Relaxed surfaces of Sc4C5 (Pbam)

Miller indices refer to the conventional cell with roughly a = 6.1 Å, b = 11.2 Å, c = 3.4 Å. A slab's termination, or an adsorbate's site, needn't be the most stable one. Unless it was free, the lattice is the bulk crystal's, which may come from another functional.

A (201) slab with O added as an adsorbate (40 C, 1 O and 32 Sc atoms), relaxed in RPBE with the first 42 atoms held:
73
Lattice="9.2267 0 0 0 11.258 0 0 0 23.1917" pbc="T T F"
C 4.009 8.197 6.205
C 8.622 8.69 6.205
C 8.579 7.385 6.291
C 3.966 9.502 6.291
Sc 1.7 7.832 6.566
Sc 6.313 9.055 6.566
Sc 4.524 0.358 7.029
Sc 9.138 5.271 7.029
C 2.151 5.67 7.01
Sc 4.315 6.076 6.961
Sc 8.928 10.811 6.961
C 6.765 11.217 7.01
C 4.725 2.616 7.21
C 0.112 3.013 7.21
Sc 7.075 2.132 7.475
Sc 2.462 3.497 7.475
C 0.482 1.781 7.558
C 5.096 3.849 7.558
C 5.658 7.279 8.364
C 1.044 9.608 8.364
C 1.414 8.352 8.75
C 6.027 8.535 8.75
Sc 8.365 7.847 8.762
Sc 3.752 9.04 8.762
Sc 1.906 0.515 9.199
Sc 6.519 5.114 9.199
C 8.75 5.658 9.234
Sc 1.814 6.178 9.237
Sc 6.428 10.709 9.237
C 4.137 11.229 9.234
Sc 4.585 2.148 9.676
C 2.297 2.653 9.684
C 6.91 2.976 9.684
Sc 9.199 3.481 9.676
C 7.002 1.633 9.807
C 2.389 3.996 9.807
C 3.381 7.262 10.885
C 7.995 9.625 10.885
Sc 5.798 7.777 11.015
C 8.086 8.282 11.008
C 3.473 8.605 11.008
Sc 1.185 9.11 11.015
C 1.626 0.038 11.46
Sc 8.588 0.542 11.494
Sc 3.953 5.112 11.472
C 6.229 5.608 11.463
Sc 8.461 6.137 11.475
Sc 3.843 10.727 11.617
Sc 2.018 2.232 11.928
Sc 6.632 3.425 11.937
C 8.977 2.723 11.974
C 4.352 2.943 11.952
C 0.088 4.002 12.296
C 4.692 1.685 12.351
C 5.584 9.458 12.913
C 0.561 7.391 13.003
Sc 7.968 9.199 13.227
Sc 3.402 8.115 13.299
C 5.794 8.257 13.419
C 0.983 8.552 13.45
C 8.177 0.067 13.686
Sc 1.491 5.266 13.696
C 3.631 5.661 13.718
Sc 5.853 6.004 13.678
Sc 1.496 10.837 13.702
Sc 5.995 0.438 13.766
O 3.341 10.139 13.838
Sc 8.654 2.159 14.15
Sc 4.074 3.488 14.129
C 1.79 1.831 14.414
C 6.418 3.881 14.401
C 6.352 2.576 14.487
C 1.742 3.125 14.476

A (201) slab with O added as an adsorbate (40 C, 1 O and 32 Sc atoms), relaxed in RPBE with the first 42 atoms held:
73
Lattice="9.2267 0 0 0 11.258 0 0 0 23.1917" pbc="T T F"
C 4.009 8.197 6.205
C 8.622 8.69 6.205
C 8.579 7.385 6.291
C 3.966 9.502 6.291
Sc 1.7 7.832 6.566
Sc 6.313 9.055 6.566
Sc 4.524 0.358 7.029
Sc 9.138 5.271 7.029
C 2.151 5.67 7.01
Sc 4.315 6.076 6.961
Sc 8.928 10.811 6.961
C 6.765 11.217 7.01
C 4.725 2.616 7.21
C 0.112 3.013 7.21
Sc 7.075 2.132 7.475
Sc 2.462 3.497 7.475
C 0.482 1.781 7.558
C 5.096 3.849 7.558
C 5.658 7.279 8.364
C 1.044 9.608 8.364
C 1.414 8.352 8.75
C 6.027 8.535 8.75
Sc 8.365 7.847 8.762
Sc 3.752 9.04 8.762
Sc 1.906 0.515 9.199
Sc 6.519 5.114 9.199
C 8.75 5.658 9.234
Sc 1.814 6.178 9.237
Sc 6.428 10.709 9.237
C 4.137 11.229 9.234
Sc 4.585 2.148 9.676
C 2.297 2.653 9.684
C 6.91 2.976 9.684
Sc 9.199 3.481 9.676
C 7.002 1.633 9.807
C 2.389 3.996 9.807
C 3.381 7.262 10.885
C 7.995 9.625 10.885
Sc 5.798 7.777 11.015
C 8.086 8.282 11.008
C 3.473 8.605 11.008
Sc 1.185 9.11 11.015
C 1.629 0.017 11.489
Sc 8.555 0.557 11.508
Sc 3.946 5.092 11.483
C 6.251 5.607 11.458
Sc 8.498 6.148 11.475
Sc 3.872 10.737 11.502
Sc 2.054 2.184 11.938
Sc 6.638 3.418 11.923
C 8.988 2.708 11.973
C 4.374 2.91 11.971
C 4.748 1.637 12.28
C 0.111 3.979 12.265
C 0.633 7.385 13.08
C 5.264 9.494 13.126
Sc 3.303 7.738 13.229
Sc 7.885 9.118 13.205
C 5.64 8.27 13.483
C 1.016 8.585 13.485
C 3.657 5.624 13.716
Sc 5.901 6.022 13.66
Sc 1.159 10.851 13.692
C 8.189 11.232 13.675
Sc 6.112 0.469 13.773
Sc 1.332 5.109 13.938
Sc 4.148 3.541 14.152
Sc 8.786 2.645 14.321
C 6.43 3.885 14.35
C 1.819 1.602 14.426
C 2.064 2.858 14.39
C 6.392 2.593 14.486
O 0.08 4.318 15.187

A (201) slab with CO added as an adsorbate (41 C, 1 O and 32 Sc atoms), relaxed in RPBE with the first 42 atoms held:
74
Lattice="9.2267 0 0 0 11.258 0 0 0 23.1917" pbc="T T F"
C 4.009 8.197 6.205
C 8.622 8.69 6.205
C 8.579 7.385 6.291
C 3.966 9.502 6.291
Sc 1.7 7.832 6.566
Sc 6.313 9.055 6.566
Sc 4.524 0.358 7.029
Sc 9.138 5.271 7.029
C 2.151 5.67 7.01
Sc 4.315 6.076 6.961
Sc 8.928 10.811 6.961
C 6.765 11.217 7.01
C 4.725 2.616 7.21
C 0.112 3.013 7.21
Sc 7.075 2.132 7.475
Sc 2.462 3.497 7.475
C 0.482 1.781 7.558
C 5.096 3.849 7.558
C 5.658 7.279 8.364
C 1.044 9.608 8.364
C 1.414 8.352 8.75
C 6.027 8.535 8.75
Sc 8.365 7.847 8.762
Sc 3.752 9.04 8.762
Sc 1.906 0.515 9.199
Sc 6.519 5.114 9.199
C 8.75 5.658 9.234
Sc 1.814 6.178 9.237
Sc 6.428 10.709 9.237
C 4.137 11.229 9.234
Sc 4.585 2.148 9.676
C 2.297 2.653 9.684
C 6.91 2.976 9.684
Sc 9.199 3.481 9.676
C 7.002 1.633 9.807
C 2.389 3.996 9.807
C 3.381 7.262 10.885
C 7.995 9.625 10.885
Sc 5.798 7.777 11.015
C 8.086 8.282 11.008
C 3.473 8.605 11.008
Sc 1.185 9.11 11.015
C 1.639 0.036 11.477
Sc 8.562 0.516 11.51
Sc 3.957 5.091 11.451
C 6.253 5.625 11.481
Sc 8.492 6.136 11.461
Sc 3.807 10.77 11.479
Sc 2.006 2.226 11.929
C 4.369 2.927 11.939
Sc 6.655 3.43 11.941
C 8.972 2.695 11.974
C 4.756 1.683 12.333
C 0.078 3.977 12.295
C 0.682 7.383 13.049
Sc 3.276 7.807 13.195
Sc 7.959 9.076 13.274
C 5.708 8.423 13.435
C 1.04 8.589 13.46
C 8.181 0.023 13.706
Sc 1.466 5.193 13.704
C 3.617 5.606 13.685
Sc 5.884 6.017 13.71
Sc 1.467 10.833 13.702
Sc 5.994 0.481 13.804
C 4.841 9.446 13.865
C 3.781 10.188 13.928
Sc 4.085 3.464 14.123
Sc 8.672 2.11 14.155
C 1.783 1.773 14.409
C 6.412 3.894 14.404
O 6.644 7.856 14.406
C 6.367 2.588 14.48
C 1.767 3.068 14.482

A (201) slab with CO added as an adsorbate (41 C, 1 O and 32 Sc atoms), relaxed in RPBE with the first 42 atoms held:
74
Lattice="9.2267 0 0 0 11.258 0 0 0 23.1917" pbc="T T F"
C 4.009 8.197 6.205
C 8.622 8.69 6.205
C 8.579 7.385 6.291
C 3.966 9.502 6.291
Sc 1.7 7.832 6.566
Sc 6.313 9.055 6.566
Sc 4.524 0.358 7.029
Sc 9.138 5.271 7.029
C 2.151 5.67 7.01
Sc 4.315 6.076 6.961
Sc 8.928 10.811 6.961
C 6.765 11.217 7.01
C 4.725 2.616 7.21
C 0.112 3.013 7.21
Sc 7.075 2.132 7.475
Sc 2.462 3.497 7.475
C 0.482 1.781 7.558
C 5.096 3.849 7.558
C 5.658 7.279 8.364
C 1.044 9.608 8.364
C 1.414 8.352 8.75
C 6.027 8.535 8.75
Sc 8.365 7.847 8.762
Sc 3.752 9.04 8.762
Sc 1.906 0.515 9.199
Sc 6.519 5.114 9.199
C 8.75 5.658 9.234
Sc 1.814 6.178 9.237
Sc 6.428 10.709 9.237
C 4.137 11.229 9.234
Sc 4.585 2.148 9.676
C 2.297 2.653 9.684
C 6.91 2.976 9.684
Sc 9.199 3.481 9.676
C 7.002 1.633 9.807
C 2.389 3.996 9.807
C 3.381 7.262 10.885
C 7.995 9.625 10.885
Sc 5.798 7.777 11.015
C 8.086 8.282 11.008
C 3.473 8.605 11.008
Sc 1.185 9.11 11.015
C 1.605 0.02 11.429
Sc 8.542 0.529 11.482
Sc 3.954 5.076 11.476
C 6.242 5.608 11.485
Sc 8.486 6.154 11.497
Sc 3.871 10.747 11.514
Sc 2.017 2.204 11.93
Sc 6.659 3.427 11.945
C 8.96 2.71 11.951
C 4.378 2.88 11.964
C 4.862 1.633 12.197
C 0.091 3.96 12.308
C 0.623 7.4 13.085
C 5.287 9.49 13.069
Sc 3.298 7.753 13.208
Sc 7.912 9.175 13.226
C 5.648 8.288 13.483
C 1.044 8.589 13.483
C 8.229 0.026 13.711
C 3.618 5.616 13.677
Sc 5.805 6.017 13.685
Sc 1.332 10.871 13.666
Sc 1.468 5.142 13.79
Sc 5.989 0.543 13.858
Sc 8.857 2.146 14.174
Sc 4 3.276 14.194
C 1.957 1.776 14.351
C 6.439 3.978 14.442
C 3.034 0.805 14.474
C 6.587 2.705 14.465
C 1.748 3.159 14.506
O 4.22 1.182 15.039

A (201) slab with O added as an adsorbate (40 C, 1 O and 32 Sc atoms), relaxed in r2SCAN with the first 42 atoms held:
73
Lattice="9.1245 0 0 0 11.1604 0 0 0 23.1074" pbc="T T F"
C 1.461 8.12 6.209
C 6.023 8.62 6.209
C 5.971 7.329 6.301
C 1.409 9.412 6.301
Sc 8.3 7.774 6.553
Sc 3.738 8.967 6.553
Sc 1.771 6.009 6.936
Sc 6.333 10.732 6.936
Sc 1.965 0.357 7.018
Sc 6.528 5.223 7.018
C 8.748 5.62 7.001
C 4.185 11.121 7.001
C 2.159 2.595 7.221
C 6.721 2.985 7.221
Sc 4.487 2.124 7.461
Sc 9.049 3.456 7.461
C 7.101 1.77 7.59
C 2.538 3.81 7.59
C 3.088 7.213 8.335
C 7.65 9.528 8.335
Sc 5.763 7.784 8.73
C 8.016 8.28 8.716
C 3.454 8.461 8.716
Sc 1.201 8.957 8.73
Sc 8.496 0.509 9.165
Sc 3.934 5.072 9.165
C 6.149 5.611 9.205
Sc 8.418 6.128 9.203
Sc 3.856 10.612 9.203
C 1.587 11.129 9.205
Sc 2.031 2.129 9.647
Sc 6.593 3.452 9.647
C 8.892 2.629 9.655
C 4.33 2.952 9.655
C 4.416 1.62 9.772
C 8.978 3.96 9.772
C 0.837 7.2 10.836
C 5.4 9.54 10.836
Sc 3.222 7.709 10.96
C 5.485 8.209 10.952
C 0.923 8.532 10.952
Sc 7.784 9.032 10.96
C 8.218 0.041 11.404
Sc 5.974 0.541 11.445
Sc 1.391 5.066 11.423
C 3.648 5.558 11.41
Sc 5.862 6.084 11.424
Sc 1.298 10.639 11.565
Sc 8.611 2.22 11.875
C 6.366 2.701 11.923
C 1.794 2.921 11.899
Sc 4.05 3.391 11.885
C 6.702 3.971 12.241
C 2.126 1.671 12.294
C 3.024 9.371 12.804
C 7.178 7.341 12.903
Sc 0.859 8.05 13.222
Sc 5.385 9.112 13.161
C 3.229 8.19 13.329
C 7.616 8.485 13.36
C 5.57 0.065 13.616
Sc 8.075 5.242 13.638
C 1.079 5.619 13.643
Sc 3.279 5.952 13.609
Sc 8.103 10.751 13.625
Sc 3.382 0.41 13.715
O 0.836 10.099 13.704
Sc 6.042 2.144 14.08
Sc 1.512 3.446 14.057
C 8.395 1.827 14.317
C 3.84 3.834 14.306
C 3.763 2.542 14.398
C 8.33 3.108 14.387

A (201) slab with O added as an adsorbate (40 C, 1 O and 32 Sc atoms), relaxed in r2SCAN with the first 42 atoms held:
73
Lattice="9.1245 0 0 0 11.1604 0 0 0 23.1074" pbc="T T F"
C 1.461 8.12 6.209
C 6.023 8.62 6.209
C 5.971 7.329 6.301
C 1.409 9.412 6.301
Sc 8.3 7.774 6.553
Sc 3.738 8.967 6.553
Sc 1.771 6.009 6.936
Sc 6.333 10.732 6.936
Sc 1.965 0.357 7.018
Sc 6.528 5.223 7.018
C 8.748 5.62 7.001
C 4.185 11.121 7.001
C 2.159 2.595 7.221
C 6.721 2.985 7.221
Sc 4.487 2.124 7.461
Sc 9.049 3.456 7.461
C 7.101 1.77 7.59
C 2.538 3.81 7.59
C 3.088 7.213 8.335
C 7.65 9.528 8.335
Sc 5.763 7.784 8.73
C 8.016 8.28 8.716
C 3.454 8.461 8.716
Sc 1.201 8.957 8.73
Sc 8.496 0.509 9.165
Sc 3.934 5.072 9.165
C 6.149 5.611 9.205
Sc 8.418 6.128 9.203
Sc 3.856 10.612 9.203
C 1.587 11.129 9.205
Sc 2.031 2.129 9.647
Sc 6.593 3.452 9.647
C 8.892 2.629 9.655
C 4.33 2.952 9.655
C 4.416 1.62 9.772
C 8.978 3.96 9.772
C 0.837 7.2 10.836
C 5.4 9.54 10.836
Sc 3.222 7.709 10.96
C 5.485 8.209 10.952
C 0.923 8.532 10.952
Sc 7.784 9.032 10.96
C 8.234 0.024 11.404
Sc 5.951 0.534 11.43
C 3.661 5.561 11.432
Sc 1.338 10.649 11.422
Sc 1.382 5.025 11.456
Sc 5.885 6.092 11.452
Sc 8.617 2.198 11.87
C 6.377 2.689 11.92
C 1.817 2.894 11.915
Sc 4.087 3.408 11.88
C 2.165 1.633 12.198
C 6.738 3.957 12.221
C 7.259 7.333 13.021
C 2.683 9.413 12.987
Sc 0.733 7.709 13.135
Sc 5.323 9.061 13.161
C 3.066 8.224 13.394
C 7.64 8.543 13.389
C 5.673 0.004 13.639
C 1.026 5.603 13.603
Sc 3.208 5.978 13.618
Sc 7.897 10.768 13.59
Sc 8.083 5.13 13.712
Sc 3.36 0.499 13.864
Sc 6.15 2.074 14.078
Sc 1.61 2.963 14.238
C 8.415 1.739 14.261
C 4.073 2.716 14.296
C 3.867 3.967 14.325
C 8.371 3.017 14.4
O 2.103 1.291 15.081

A (201) slab (40 C and 32 Sc atoms), relaxed in r2SCAN with the first 42 atoms held:
72
Lattice="9.1245 0 0 0 11.1604 0 0 0 23.1074" pbc="T T F"
C 1.461 8.12 6.209
C 6.023 8.62 6.209
C 5.971 7.329 6.301
C 1.409 9.412 6.301
Sc 8.3 7.774 6.553
Sc 3.738 8.967 6.553
Sc 1.771 6.009 6.936
Sc 6.333 10.732 6.936
Sc 1.965 0.357 7.018
Sc 6.528 5.223 7.018
C 8.748 5.62 7.001
C 4.185 11.121 7.001
C 2.159 2.595 7.221
C 6.721 2.985 7.221
Sc 4.487 2.124 7.461
Sc 9.049 3.456 7.461
C 7.101 1.77 7.59
C 2.538 3.81 7.59
C 3.088 7.213 8.335
C 7.65 9.528 8.335
Sc 5.763 7.784 8.73
C 8.016 8.28 8.716
C 3.454 8.461 8.716
Sc 1.201 8.957 8.73
Sc 8.496 0.509 9.165
Sc 3.934 5.072 9.165
C 6.149 5.611 9.205
Sc 8.418 6.128 9.203
Sc 3.856 10.612 9.203
C 1.587 11.129 9.205
Sc 2.031 2.129 9.647
Sc 6.593 3.452 9.647
C 8.892 2.629 9.655
C 4.33 2.952 9.655
C 4.416 1.62 9.772
C 8.978 3.96 9.772
C 0.837 7.2 10.836
C 5.4 9.54 10.836
Sc 3.222 7.709 10.96
C 5.485 8.209 10.952
C 0.923 8.532 10.952
Sc 7.784 9.032 10.96
C 8.227 0.031 11.403
Sc 5.959 0.548 11.404
Sc 1.397 5.033 11.404
C 3.665 5.549 11.403
Sc 5.88 6.089 11.442
Sc 1.318 10.652 11.442
Sc 8.614 2.203 11.878
C 6.361 2.698 11.891
C 1.799 2.883 11.891
Sc 4.051 3.378 11.878
C 2.161 1.634 12.272
C 6.724 3.947 12.272
C 7.274 7.351 13.017
C 2.712 9.391 13.017
Sc 0.764 7.704 13.146
Sc 5.326 9.038 13.146
C 3.091 8.176 13.387
C 7.654 8.565 13.387
C 5.627 0.04 13.606
C 1.065 5.541 13.606
Sc 3.287 5.938 13.589
Sc 7.849 10.803 13.589
Sc 3.479 0.429 13.671
Sc 8.041 5.152 13.67
Sc 6.075 2.194 14.055
Sc 1.513 3.388 14.055
C 8.404 1.75 14.307
C 3.842 3.831 14.307
C 3.79 2.54 14.4
C 8.352 3.041 14.4

A (201) slab (40 C and 32 Sc atoms), relaxed in HSE06+D4 with the first 42 atoms held:
72
Lattice="9.1245 0 0 0 11.1604 0 0 0 23.1074" pbc="T T F"
C 1.461 8.12 6.209
C 6.023 8.62 6.209
C 5.971 7.329 6.301
C 1.409 9.412 6.301
Sc 8.3 7.774 6.553
Sc 3.738 8.967 6.553
Sc 1.771 6.009 6.936
Sc 6.333 10.732 6.936
Sc 1.965 0.357 7.018
Sc 6.528 5.223 7.018
C 8.748 5.62 7.001
C 4.185 11.121 7.001
C 2.159 2.595 7.221
C 6.721 2.985 7.221
Sc 4.487 2.124 7.461
Sc 9.049 3.456 7.461
C 7.101 1.77 7.59
C 2.538 3.81 7.59
C 3.088 7.213 8.335
C 7.65 9.528 8.335
Sc 5.763 7.784 8.73
C 8.016 8.28 8.716
C 3.454 8.461 8.716
Sc 1.201 8.957 8.73
Sc 8.496 0.509 9.165
Sc 3.934 5.072 9.165
C 6.149 5.611 9.205
Sc 8.418 6.128 9.203
Sc 3.856 10.612 9.203
C 1.587 11.129 9.205
Sc 2.031 2.129 9.647
Sc 6.593 3.452 9.647
C 8.892 2.629 9.655
C 4.33 2.952 9.655
C 4.416 1.62 9.772
C 8.978 3.96 9.772
C 0.837 7.2 10.836
C 5.4 9.54 10.836
Sc 3.222 7.709 10.96
C 5.485 8.209 10.952
C 0.923 8.532 10.952
Sc 7.784 9.032 10.96
C 8.233 0.028 11.376
Sc 5.975 0.545 11.367
Sc 1.413 5.035 11.367
C 3.671 5.552 11.376
Sc 5.876 6.089 11.417
Sc 1.314 10.652 11.417
Sc 8.615 2.198 11.841
Sc 4.053 3.382 11.841
C 6.364 2.679 11.853
C 1.802 2.901 11.853
C 2.161 1.65 12.231
C 6.723 3.931 12.231
C 7.285 7.351 12.982
C 2.723 9.39 12.982
Sc 0.777 7.698 13.125
Sc 5.339 9.042 13.125
C 3.099 8.175 13.344
C 7.661 8.565 13.344
Sc 3.289 5.943 13.538
Sc 7.852 10.798 13.538
C 5.637 0.044 13.566
Sc 3.499 0.436 13.577
Sc 8.061 5.144 13.577
C 1.075 5.537 13.566
Sc 6.084 2.18 13.989
Sc 1.521 3.4 13.989
C 8.409 1.75 14.252
C 3.803 2.546 14.326
C 8.365 3.034 14.326
C 3.846 3.831 14.252

A (201) slab with O added as an adsorbate (40 C, 1 O and 32 Sc atoms), relaxed in HSE06+D4 with the first 42 atoms held:
73
Lattice="9.1245 0 0 0 11.1604 0 0 0 23.1074" pbc="T T F"
C 1.461 8.12 6.209
C 6.023 8.62 6.209
C 5.971 7.329 6.301
C 1.409 9.412 6.301
Sc 8.3 7.774 6.553
Sc 3.738 8.967 6.553
Sc 1.771 6.009 6.936
Sc 6.333 10.732 6.936
Sc 1.965 0.357 7.018
Sc 6.528 5.223 7.018
C 8.748 5.62 7.001
C 4.185 11.121 7.001
C 2.159 2.595 7.221
C 6.721 2.985 7.221
Sc 4.487 2.124 7.461
Sc 9.049 3.456 7.461
C 7.101 1.77 7.59
C 2.538 3.81 7.59
C 3.088 7.213 8.335
C 7.65 9.528 8.335
Sc 5.763 7.784 8.73
C 8.016 8.28 8.716
C 3.454 8.461 8.716
Sc 1.201 8.957 8.73
Sc 8.496 0.509 9.165
Sc 3.934 5.072 9.165
C 6.149 5.611 9.205
Sc 8.418 6.128 9.203
Sc 3.856 10.612 9.203
C 1.587 11.129 9.205
Sc 2.031 2.129 9.647
Sc 6.593 3.452 9.647
C 8.892 2.629 9.655
C 4.33 2.952 9.655
C 4.416 1.62 9.772
C 8.978 3.96 9.772
C 0.837 7.2 10.836
C 5.4 9.54 10.836
Sc 3.222 7.709 10.96
C 5.485 8.209 10.952
C 0.923 8.532 10.952
Sc 7.784 9.032 10.96
C 8.225 0.037 11.376
Sc 5.995 0.535 11.404
Sc 1.406 5.069 11.378
C 3.648 5.562 11.378
Sc 5.857 6.085 11.398
Sc 1.289 10.64 11.534
Sc 8.613 2.207 11.84
Sc 4.055 3.402 11.846
C 6.375 2.677 11.882
C 1.801 2.942 11.859
C 6.693 3.952 12.198
C 2.125 1.693 12.26
C 3.029 9.382 12.822
C 7.17 7.334 12.861
Sc 5.394 9.125 13.129
Sc 0.852 8.036 13.187
C 3.22 8.189 13.297
C 7.601 8.473 13.322
Sc 8.089 5.224 13.547
C 5.592 0.067 13.574
Sc 3.439 0.444 13.614
C 1.081 5.61 13.604
Sc 3.277 5.956 13.551
Sc 8.096 10.745 13.578
O 0.795 10.052 13.661
Sc 6.065 2.147 14.011
Sc 1.518 3.459 13.992
C 8.408 1.822 14.265
C 3.791 2.566 14.327
C 8.347 3.099 14.315
C 3.847 3.85 14.254
